Relaxed structures: amorphous W57B31Mo12

A learned potential made each cell by melting and quenching, and DFT then relaxed it at 0 K.

A cell of the glass, with its volume free (B30Mo12W56), relaxed in r2SCAN:
98
Lattice="10.8881 0 0 0 10.8881 0 0 0 10.8881" pbc="T T T"
W 4.894 2.214 0.114
Mo 1.682 4.801 0.271
Mo 4.347 4.926 0.297
W 2.408 0.582 0.385
W 0.104 9.533 0.353
W 7.859 10.159 0.406
Mo 8.815 7.722 0.871
W 8.911 1.843 0.967
B 6.198 8.43 1.024
B 6.415 0.802 1.185
W 6.673 6.024 1.331
B 2.79 6.795 1.264
W 3.463 9.135 1.283
B 4.411 0.457 1.469
B 5.818 3.754 1.544
W 0.325 6.676 1.67
W 2.794 2.747 1.885
W 10.668 3.889 2.038
B 9.367 9.768 1.954
B 1.455 9.953 2.042
W 0.266 0.987 2.327
W 4.735 7.264 2.644
W 7.704 3.454 2.67
W 2.524 5.192 2.831
W 5.694 10.01 2.812
W 9.03 5.839 2.87
Mo 8.257 0.439 3.022
W 5.372 1.849 2.958
W 7.726 8.38 3.027
W 3.002 0.082 3.269
W 1.92 8.007 3.276
B 9.581 2.332 3.444
W 5.063 4.642 3.455
B 10.534 7.338 3.743
B 6.66 6.504 3.798
W 10.633 9.662 3.757
W 1.008 2.912 4.073
B 7.364 4.965 4.174
B 3.988 9.096 4.226
B 1.219 0.668 4.416
B 6.825 0.883 4.6
B 8.222 2.066 4.585
Mo 0.593 5.474 4.6
W 3.382 2.086 4.983
W 3.447 6.786 5.117
W 6.248 3.028 5.231
W 5.903 8.168 5.232
W 8.726 6.876 5.259
W 7.96 9.946 5.299
Mo 10.11 1.108 5.416
W 9.069 4.024 5.378
W 5.084 0.04 5.666
W 0.595 7.832 5.775
B 1.402 1.492 5.901
W 6.343 5.575 5.956
B 3.93 8.873 6.016
B 10.239 9.7 5.99
Mo 2.172 10.232 5.961
W 3.783 4.381 6.191
B 1.869 5.859 6.45
B 4.959 2.143 6.738
W 1.127 3.562 6.688
W 7.61 1.475 6.837
B 7.53 3.737 7.081
B 9.28 10.631 7.081
B 6.893 7.609 7.293
W 10.693 5.818 7.439
W 9.038 8.29 7.423
W 2.581 7.807 7.57
Mo 9.645 3.124 7.944
W 5.101 6.42 8.01
W 4.934 9.117 7.957
W 1.44 1.226 8.087
W 7.997 5.617 8.101
W 0.366 9.374 8.247
Mo 7.249 10.154 8.221
W 4.249 0.933 8.347
Mo 5.558 3.711 8.38
Mo 2.689 5.352 8.545
B 0.752 4.011 8.991
W 9.538 0.487 9.209
W 2.745 9.785 9.345
W 2.866 2.976 9.521
B 0.651 5.717 9.45
Mo 7.035 7.905 9.641
B 9.039 9.19 9.645
W 7.013 1.455 9.709
W 9.98 7.183 9.67
B 0.768 0.089 9.803
B 6.234 5.718 9.85
B 9.022 2.575 9.885
W 1.713 7.499 10.21
W 4.424 7.435 10.347
W 9.846 4.567 10.414
B 8.033 5.982 10.353
W 5.269 10.252 10.532
W 0.419 2.247 10.594
W 7.222 3.841 10.664

A cell of the glass, with its volume free (B32Mo12W58), relaxed in r2SCAN:
102
Lattice="11.0035 0 0 0 11.0035 0 0 0 11.0035" pbc="T T T"
W 2.38 3.374 0.016
B 6.353 8.156 0.063
B 0.711 5.083 0.161
B 8.977 0.482 0.274
W 5.347 10.218 0.305
W 10.99 10.491 0.402
W 2.826 0.623 0.628
W 8.475 2.602 0.743
W 7.97 9.625 0.74
W 4.636 7.074 0.944
W 0.241 7.847 0.944
W 5.114 2.747 1.135
B 7.239 0.726 1.29
W 9.807 5.291 1.541
Mo 0.221 2.254 1.558
B 3.669 4.561 1.639
B 7.667 5.969 1.599
B 1.871 9.749 1.58
B 7.749 4.313 2.05
W 1.414 4.92 2.242
W 6.682 7.802 2.345
W 2.39 7.438 2.43
W 9.426 0.365 2.514
W 5.718 5.111 2.607
W 3.953 9.542 2.556
B 2.147 0.218 2.709
W 9.339 8.553 2.668
W 2.624 2.531 2.848
Mo 4.643 1.021 2.985
W 7.013 2.314 3.081
B 0.091 6.982 3.092
W 6.664 10.498 3.101
W 9.469 3.284 3.319
B 4.584 7.348 3.28
W 0.788 9.49 3.415
B 0.656 3.298 3.801
W 8.425 6 3.822
W 3.386 5.528 4.092
B 5.498 8.677 4.142
W 0.342 1.099 4.223
B 1.259 7.583 4.556
B 9.897 10.105 4.594
W 0.422 5.381 4.701
B 3.792 2.276 4.814
W 2.902 0.166 4.86
W 8.5 0.915 4.914
W 7.741 8.917 4.856
W 5.892 6.547 4.989
W 3.378 8.412 5.018
Mo 10.033 7.789 5.196
W 7.387 3.9 5.365
Mo 5.776 1.489 5.465
W 1.895 2.998 5.69
W 10.064 3.148 5.839
W 4.648 4.098 5.872
B 9.472 5.527 5.951
B 2.322 5.124 6.102
B 7.857 6.177 6.138
W 0.766 9.711 6.081
B 4.519 10.416 6.149
B 6.981 10.704 6.151
Mo 5.83 8.619 6.646
B 1.782 0.711 6.793
Mo 1.272 7.244 6.809
W 10.621 0.868 6.902
Mo 3.781 6.651 7.086
W 3.761 1.51 7.156
Mo 7.96 1.661 7.322
Mo 0.247 4.916 7.499
W 8.722 10.025 7.454
Mo 3.011 9.502 7.61
W 9.159 7.208 7.717
Mo 8.557 4.371 7.781
W 6.213 5.911 7.796
W 5.969 3.152 8.103
W 5.671 10.81 8.066
W 1.173 2.583 8.317
W 3.349 4.244 8.276
B 2.039 5.989 8.498
B 2.358 7.646 8.819
W 0.003 9.287 8.782
W 1.721 0.203 9.089
W 7.301 8.784 9.168
B 9.334 5.694 9.298
W 4.729 8.109 9.315
W 9.892 1.254 9.413
B 8.073 2.817 9.386
B 1.374 4.672 9.48
W 0.2 6.74 9.595
B 3.84 10.468 9.62
W 4.359 1.783 9.768
B 9.078 10.206 9.886
W 7.188 0.762 9.952
W 10.356 3.805 10.076
B 6.328 6.653 10.064
B 6.416 2.868 10.282
W 4.948 4.771 10.434
B 0.906 1.677 10.525
W 7.59 4.809 10.497
W 2.623 6.138 10.733
Mo 2.486 8.935 10.663
W 8.61 7.202 10.894

A cell of the glass, with its volume free (B30Mo12W56), relaxed in r2SCAN:
98
Lattice="10.8629 0 0 0 10.8629 0 0 0 10.8629" pbc="T T T"
Mo 3.465 3.702 0.095
W 3.353 1.122 0.288
W 6.431 7.11 0.272
W 6.108 4.317 0.497
W 1.269 10.533 0.564
W 3.835 8.853 0.757
W 9.606 9.784 0.75
B 2.314 7.045 0.861
W 5.971 1.679 0.984
W 4.291 6.015 1.234
B 9.729 3.263 1.282
W 8.563 5.188 1.324
W 6.562 9.958 1.259
B 1.697 8.509 1.399
Mo 1.121 2.548 1.572
W 0.059 7.042 1.827
W 8.637 1.351 1.991
B 10.705 4.697 2.201
W 2.114 4.96 2.185
B 6.353 5.947 2.229
W 8.188 7.703 2.168
B 2.248 0.78 2.39
W 3.97 2.543 2.642
B 9.943 8.978 2.789
W 4.294 10.642 2.771
W 6.621 3.69 2.897
W 5.498 8.003 3.001
Mo 2.765 7.421 3.224
W 1.168 9.675 3.165
B 9.933 10.701 3.231
B 9.549 5.92 3.302
B 0.664 3.605 3.546
Mo 9.288 3.636 3.596
W 6.41 1.182 3.683
W 8.013 9.764 3.733
W 0.486 1.386 3.821
Mo 4.603 5.392 3.939
B 2.592 0.586 4.137
W 7.471 5.885 4.108
W 0.727 5.663 4.378
B 5.012 3.192 4.489
W 9.858 7.765 4.57
W 2.532 3.461 4.717
W 8.899 1.121 4.993
B 4.738 7.505 5.037
B 1.311 7.968 4.98
W 3.143 9.327 5.069
W 5.728 9.882 5.368
Mo 4.337 1.27 5.52
W 7.195 3.385 5.526
Mo 10.734 9.992 5.628
W 7.371 7.905 5.738
W 10.614 3.187 5.864
W 2.843 6.415 5.937
B 6.809 1.079 6.022
W 9.368 5.596 6.03
B 0.545 6.892 6.231
W 1.62 0.942 6.252
W 6.024 5.796 6.443
W 4.315 3.834 6.658
B 10.169 1.039 6.94
B 1.999 3.193 6.875
B 3.526 10.511 7.017
B 5.933 2.236 7.074
W 8.392 10.212 7.184
W 4.572 8.119 7.288
W 1.71 8.679 7.345
B 6.511 9.097 7.41
B 6.551 3.804 7.636
W 9.873 7.977 7.575
B 4.045 5.914 7.702
Mo 8.218 2.014 7.755
W 5.613 0.192 7.861
W 3.254 1.777 8.309
W 0.334 2.625 8.323
Mo 8.97 4.67 8.344
W 0.555 6.028 8.333
Mo 7.468 7.362 8.432
W 2.606 4.499 8.714
W 10.791 10.513 8.684
W 5.654 5.275 9.03
W 3.031 10.052 9.157
Mo 5.618 2.476 9.269
B 9.044 9.207 9.346
B 1.563 0.963 9.539
W 3.484 7.134 9.56
W 5.746 9.041 9.572
Mo 7.802 0.292 9.997
B 7.684 5.53 10.042
B 1.748 2.622 10.08
W 0.994 8.142 10.071
B 5.324 0.263 10.204
W 9.399 6.989 10.348
W 8.221 3.101 10.419
W 10.325 1.566 10.647
B 2.052 5.737 10.591
B 7.858 8.765 10.569
W 0.225 4.454 10.666

A cell of the glass, with its volume free (B32Mo12W58), relaxed in r2SCAN:
102
Lattice="10.9864 0 0 0 10.9864 0 0 0 10.9864" pbc="T T T"
W 7.642 5.689 0.347
B 2.829 7.298 0.296
W 0.168 10.386 0.293
W 10.611 1.897 0.486
B 8.292 3.277 0.605
W 2.08 5.254 0.725
W 4.54 8.862 0.704
W 5.77 0.478 0.982
W 2.938 0.595 1.059
W 4.785 6.004 1.124
W 0.53 7.761 1.169
W 7.088 8.167 1.287
W 10.136 4.179 1.475
W 8.802 10.09 1.516
W 4.382 3.251 1.779
W 8.342 1.614 2.103
W 1.767 2.836 2.381
Mo 9.279 6.452 2.401
B 10.838 9.726 2.449
W 7.179 4.11 2.479
B 4.364 10.224 2.513
B 6.834 6.391 2.581
B 6.234 1.968 2.693
B 3.088 4.942 2.726
Mo 2.708 7.228 2.718
W 2.059 9.874 2.795
W 0.055 0.943 2.938
W 5.217 8.096 3.243
W 6.486 10.527 3.39
W 4.275 1.235 3.571
W 0.85 5.104 3.557
W 10.96 8.026 3.822
B 5.614 3.174 3.915
W 5.144 5.407 3.878
W 9.469 3.83 4.008
B 7.79 5.751 4.024
W 8.035 8.192 3.967
B 2.095 0.81 4.231
Mo 9.174 10.491 4.166
B 2.974 5.706 4.334
W 3.32 3.529 4.558
W 7.545 1.874 4.685
B 1.712 6.893 4.717
B 9.782 1.662 4.828
B 2.026 8.606 4.778
W 3.816 10.048 4.976
B 5.91 9.016 5.13
W 0.825 2.495 5.19
Mo 0.746 10.374 5.426
B 10.898 4.511 5.644
W 9.434 6.27 5.561
W 3.818 7.423 5.552
B 9.791 8.783 5.604
Mo 7.193 4.317 5.653
Mo 6.602 6.975 5.723
W 6.202 0.152 6.025
Mo 5.292 2.701 6.208
W 1.92 5.226 6.209
W 2.974 1.244 6.374
W 0.617 7.667 6.575
W 9.358 0.262 6.682
W 9.432 3.164 6.684
B 3.264 3.587 6.872
Mo 4.882 5.388 6.999
B 0.986 0.564 7.359
W 8.445 8.475 7.39
W 5.482 9.001 7.353
W 2.529 9.239 7.442
B 2.761 6.924 7.524
B 4.133 10.741 7.463
Mo 7.418 1.914 7.882
W 1.33 2.907 7.949
B 6.597 3.948 7.87
W 10.84 5.144 7.882
B 7.373 10.46 7.857
W 8.098 5.774 7.971
B 6.376 7.175 8.166
B 10.08 7.257 8.449
W 0.047 9.66 8.469
W 4.409 2.917 8.708
W 2.933 5.048 8.794
B 8.872 10.22 8.828
Mo 10.322 1.289 8.906
Mo 5.534 0.563 8.987
W 2.615 0.608 9.126
B 4.127 9.765 9.084
W 4.217 7.498 9.261
W 1.307 7.143 9.363
W 8.633 3.626 9.471
W 5.798 5.295 9.51
B 10.866 3.475 9.741
B 1.035 4.75 9.761
Mo 6.859 9.426 9.879
W 9.394 8.42 10.313
W 8.14 0.744 10.418
W 10.18 5.915 10.455
W 2.287 9.324 10.451
B 4.228 1.615 10.616
W 2.078 2.86 10.566
B 6.017 7.277 10.588
B 4.102 4.261 10.704
W 6.243 2.923 10.827

A cell of the glass, with its volume free (B30Mo12W56), relaxed in r2SCAN:
98
Lattice="10.8561 0 0 0 10.8561 0 0 0 10.8561" pbc="T T T"
W 2.148 1.747 0.176
W 3.833 4.22 0.151
W 6.541 2.379 0.338
W 6.209 8.483 0.283
W 4.45 10.555 0.607
W 0.004 10.612 0.728
W 10.383 5.262 0.773
W 5.911 5.761 0.845
B 4.313 2.105 0.976
Mo 10.092 2.397 1.119
B 1.612 6.272 1.091
W 7.901 0.321 1.461
B 2.286 10.713 1.462
B 8.055 8.912 1.608
W 1.589 3.807 1.846
W 10.094 8 1.93
W 1.942 8.544 1.852
B 3.255 1.208 2.134
Mo 7.96 4.384 2.075
W 4.59 7.884 2.272
W 5.271 3.723 2.547
B 9.803 0.502 2.649
B 7.19 2.372 2.58
B 10.231 4.078 2.685
Mo 3.325 5.768 2.683
W 7.486 7.1 2.755
Mo 5.439 1.093 2.851
B 0.028 9.978 2.863
Mo 1.1 1.258 3.003
W 6.383 9.577 3.03
W 0.621 6.065 3.113
B 5.558 5.891 3.216
Mo 3.459 10.17 3.497
W 9.095 2.359 3.7
W 8.892 9.277 3.845
B 9.239 4.89 3.9
B 2.882 7.885 3.864
W 3.32 2.532 4.168
B 2.438 4.521 4.368
W 0.88 8.758 4.483
W 0.346 3.949 4.732
W 5.066 7.521 4.772
W 6.571 2.758 4.859
W 7.196 5.504 4.856
W 10.302 0.229 4.998
B 4.806 1.104 5.104
B 1.064 2.004 5.124
W 4.51 4.9 5.209
W 6.892 0.115 5.284
Mo 9.836 6.624 5.261
W 2.025 6.318 5.489
W 2.41 0.52 5.787
B 8.509 1.517 5.912
W 7.617 8.122 5.869
B 9.916 8.91 5.976
W 8.891 3.801 6.053
W 3.21 8.873 6.05
B 0.536 7.783 6.493
B 5.551 8.81 6.647
W 2.207 3.495 6.688
B 6.535 4.244 6.732
B 3.792 6.859 6.691
W 4.697 2.72 6.824
W 10.603 1.966 7.075
W 4.822 0.113 7.171
W 5.855 6.395 7.24
B 6.793 9.966 7.232
W 0.28 5.443 7.329
W 0.733 9.956 7.28
W 8.899 10.516 7.512
Mo 7.25 2.163 7.85
W 8.316 5.613 7.798
B 2.889 9.992 7.958
W 9.804 7.869 8.105
W 3.562 5.329 8.212
W 2.035 7.607 8.216
Mo 2.327 1.327 8.313
B 9.32 3.418 8.255
Mo 7.16 8.21 8.549
W 4.505 8.572 8.775
Mo 5.997 4.432 9.132
B 2.613 3.377 9.185
B 3.997 10.745 9.238
B 10.55 9.954 9.315
B 0.473 0.731 9.38
B 10.107 5.785 9.404
W 4.597 2.05 9.493
W 6.473 10.801 9.453
W 0.246 3.154 9.561
B 5.561 6.675 9.607
W 9.072 1.208 9.741
W 1.552 5.331 9.876
W 2.049 9.857 10.03
W 8.368 4.012 10.141
W 0.329 7.778 10.404
W 8.738 9.353 10.386
Mo 8.355 6.662 10.571
W 3.442 7.184 10.784

A cell of the glass, with its volume free (B32Mo12W58), relaxed in r2SCAN:
102
Lattice="10.9862 0 0 0 10.9862 0 0 0 10.9862" pbc="T T T"
Mo 1.143 4.533 0.065
W 9.204 7.45 0.068
W 8.903 1.854 0.385
W 8.119 9.862 0.399
B 0.142 2.57 0.618
W 1.743 7.082 0.657
B 6.046 5.278 0.999
B 10.518 5.794 0.968
Mo 3.988 4.54 1.081
B 2.562 0.006 1.202
Mo 6.502 1.069 1.35
Mo 6.37 7.581 1.425
W 0.702 9.426 1.436
B 4.673 2.518 1.68
W 8.143 5.618 1.707
W 3.567 9.006 1.683
W 2.198 2.317 1.87
B 8.509 0.211 2.131
W 10.015 3.781 2.144
B 8.418 7.983 2.106
B 3.416 6.673 2.272
W 10.579 1.094 2.491
W 6.654 3.439 2.531
B 8.435 1.93 2.667
W 1.577 5.109 2.665
W 4.397 0.449 2.787
W 6.791 9.692 2.855
W 10.377 6.725 3.01
W 5.562 5.695 3.233
W 9.671 9.406 3.164
W 1.805 10.833 3.389
W 1.758 7.944 3.514
W 3.801 3.765 3.766
Mo 4.695 8.032 3.817
B 8.868 0.522 3.859
B 7.764 4.978 3.911
B 3.237 6.149 3.98
B 2.903 1.709 4.057
B 10.635 4.612 4.08
W 7.787 7.319 4.184
W 6.844 1.287 4.301
W 0.925 2.732 4.395
Mo 9.062 2.878 4.683
B 5.678 10.382 4.714
W 10.64 10.949 5.115
B 1.402 9.511 5.196
W 1.357 5.32 5.324
W 3.615 9.858 5.368
W 4.599 1.459 5.497
W 6.433 4.063 5.483
W 10.598 8.026 5.52
W 8.063 10.05 5.508
W 9.278 5.638 5.566
W 4.511 5.851 5.832
Mo 6.005 8.297 5.921
W 1.938 0.866 6.006
Mo 2.586 7.556 6.061
B 10.622 3.806 6.167
W 3.226 3.504 6.43
B 8.387 7.85 6.415
W 10.151 1.567 7.013
W 7.327 2.03 7.023
B 1.076 2.904 7.061
W 5.853 10.771 7.099
W 6.934 6.203 7.181
B 3.652 0.039 7.313
B 2.714 5.539 7.276
W 9.865 9.538 7.508
W 1.614 9.58 7.48
B 8.042 10.982 7.616
W 8.722 4.094 7.664
B 0.376 7.715 7.724
W 0.38 5.244 7.879
B 6.489 4.07 8.101
Mo 4.304 8.78 8.109
W 4.949 2.41 8.23
W 9.375 6.865 8.339
W 7.425 8.89 8.422
W 4.662 5.307 8.524
W 2.306 1.229 8.611
B 0.374 0.009 8.667
W 2.496 3.854 8.937
B 5.852 7.348 8.879
B 4.397 0.098 8.979
W 2.108 6.999 8.971
B 8.511 2.463 9.203
W 10.912 2.65 9.236
W 9.31 0.221 9.4
W 6.691 0.811 9.526
W 0.071 8.848 9.837
Mo 7.119 5.889 9.963
B 0.008 6.389 10.077
W 2.746 9.663 10.162
W 9.406 4.473 10.328
B 6.691 8.142 10.349
B 3.097 5.538 10.355
B 1.797 2.45 10.578
W 4.419 7.249 10.588
W 6.405 3.403 10.692
Mo 3.851 1.448 10.844
W 0.696 0.525 10.907
Mo 5.397 9.957 10.936
